Relaxed structures: Fm-3m ThN(111) on Fm-3m Co2MnSn(111)

4 cells of ThN(111) on 3 of Co2MnSn(111), with [1-10] along [1-21]; the film is strained by −0.4% and −0.4% in the plane and +0.4% along its normal. The learned potential PET-MAD placed the film on the substrate, for up to three pairs of terminations. DFT then relaxed up to 6 Å on each side of the interface, with the rest of the substrate held and the rest of the film rigid, and the same atoms of each slab alone.

The interface (24 Co, 12 Mn, 16 N, 12 Sn and 16 Th atoms), relaxed in r2SCAN+rVV10:
80
Lattice="0 7.2694 0 -6.2955 -3.6347 0 0 0 38.4" pbc="T T F"
Sn -4.197 -2.423 6.93
Sn -2.099 1.212 6.93
Sn 0 4.846 6.93
Co -2.099 -1.212 7.787
Co -4.197 2.423 7.787
Co 0 2.423 7.787
Mn -4.197 0 8.643
Mn 0 0 8.643
Mn -2.099 3.635 8.643
Co -4.197 -2.423 9.5
Co -2.099 1.212 9.5
Co 0 4.846 9.5
Sn -2.099 -1.212 10.357
Sn -4.197 2.423 10.357
Sn 0 2.423 10.357
Co -4.197 0 11.214
Co 0 0 11.214
Co -2.099 3.635 11.214
Mn -4.197 -2.423 12.07
Mn -2.099 1.212 12.07
Mn 0 4.846 12.07
Co -2.099 -1.212 12.927
Co -4.197 2.423 12.927
Co 0 2.423 12.927
Sn -4.197 0 13.784
Sn 0 0 13.784
Sn -2.099 3.635 13.784
Co -4.198 -2.423 14.642
Co -2.1 1.213 14.642
Co -0.002 4.847 14.642
Mn -2.1 -1.211 15.511
Mn -4.198 2.424 15.51
Mn -0.002 2.424 15.51
Co -4.198 0.001 16.36
Co -0.002 0.001 16.356
Co -2.1 3.636 16.35
Sn -4.203 -2.417 17.179
Sn -6.292 1.214 17.179
Sn -2.102 1.208 17.18
Co -6.285 -1.217 18.256
Co -2.1 -1.196 18.254
Co -4.212 2.419 18.253
Mn -2.1 3.637 18.836
Mn -4.198 0.002 18.88
Mn -0.003 0.001 18.861
Co -2.067 1.353 19.714
Co -4.095 4.747 19.711
Co -0.136 4.809 19.712
Th -5.374 -1.708 21.364
Th -2.122 -0.171 21.363
Th -5.078 1.881 21.36
Th -2.09 3.636 21.656
N -6.292 -3.631 22.952
N -3.169 -1.765 22.999
N -6.228 -0.007 23
N -3.178 1.772 23.003
Th -4.192 -0.003 24.423
Th -4.198 3.652 24.45
Th -1.026 5.445 24.449
Th -1.059 1.799 24.451
N -5.245 -1.823 25.996
N -2.091 -0.004 25.996
N -5.241 1.817 25.997
N -2.095 3.632 26.023
Th -6.292 -0.003 27.463
Th -3.144 1.814 27.463
Th -6.292 3.631 27.463
Th -3.144 5.449 27.463
N -4.189 0.001 28.718
N -1.041 1.818 28.718
N -4.189 3.636 28.718
N -1.041 5.453 28.718
Th -5.243 -1.822 30.589
Th -2.095 -0.005 30.589
Th -5.243 1.813 30.589
Th -2.095 3.63 30.589
N -3.148 1.814 31.366
N 0 3.631 31.366
N -3.148 5.448 31.366
N 0 7.266 31.366

The strained slab of Fm-3m ThN(111) alone (16 N and 16 Th atoms), relaxed in r2SCAN+rVV10:
32
Lattice="0 7.2694 0 -6.2955 -3.6347 0 0 0 23.04" pbc="T T F"
Th -5.245 -1.816 6.585
Th -2.097 0.001 6.585
Th -5.245 1.818 6.585
Th -2.097 3.636 6.585
N -6.29 -3.627 7.985
N -3.142 -1.809 7.985
N -6.29 0.008 7.985
N -3.142 1.825 7.985
Th -4.191 0.009 9.478
Th -1.044 1.827 9.478
Th -4.191 3.644 9.478
Th -1.044 5.462 9.478
N -5.24 -1.809 11.018
N -2.092 0.009 11.018
N -5.24 1.826 11.018
N -2.092 3.643 11.018
Th -6.291 -3.628 12.489
Th -3.144 -1.811 12.489
Th -6.291 0.007 12.489
Th -3.144 1.824 12.489
N -4.188 0.011 13.743
N -1.041 1.828 13.743
N -4.188 3.646 13.743
N -1.041 5.463 13.743
Th -5.243 -1.812 15.614
Th -2.095 0.005 15.614
Th -5.243 1.823 15.614
Th -2.095 3.64 15.614
N -3.148 -1.811 16.391
N 0 0.006 16.391
N -3.148 1.824 16.391
N 0 3.641 16.391

The strained slab of Fm-3m ThN(111) alone (16 N and 16 Th atoms), relaxed in r2SCAN+rVV10:
32
Lattice="0 7.2694 0 -6.2955 -3.6347 0 0 0 23.04" pbc="T T F"
N -3.72 1.07 6.618
N -0.572 2.887 6.618
N -3.72 4.705 6.618
N -0.572 6.522 6.618
Th -4.769 -0.747 7.344
Th -1.621 1.07 7.344
Th -4.769 2.887 7.344
Th -1.621 4.705 7.344
N -5.817 -2.566 9.245
N -2.67 -0.749 9.245
N -5.817 1.069 9.245
N -2.67 2.886 9.245
Th -3.718 1.071 10.544
Th -0.57 2.888 10.544
Th -3.718 4.706 10.544
Th -0.57 6.523 10.544
N -4.768 -0.749 12.039
N -1.62 1.069 12.039
N -4.768 2.886 12.039
N -1.62 4.703 12.039
Th -5.817 -2.567 13.531
Th -2.67 -0.749 13.531
Th -5.817 1.068 13.531
Th -2.67 2.885 13.531
N -3.716 1.07 15.011
N -0.568 2.887 15.011
N -3.716 4.704 15.011
N -0.568 6.521 15.011
Th -4.763 -0.75 16.387
Th -1.616 1.067 16.387
Th -4.763 2.884 16.387
Th -1.616 4.702 16.387
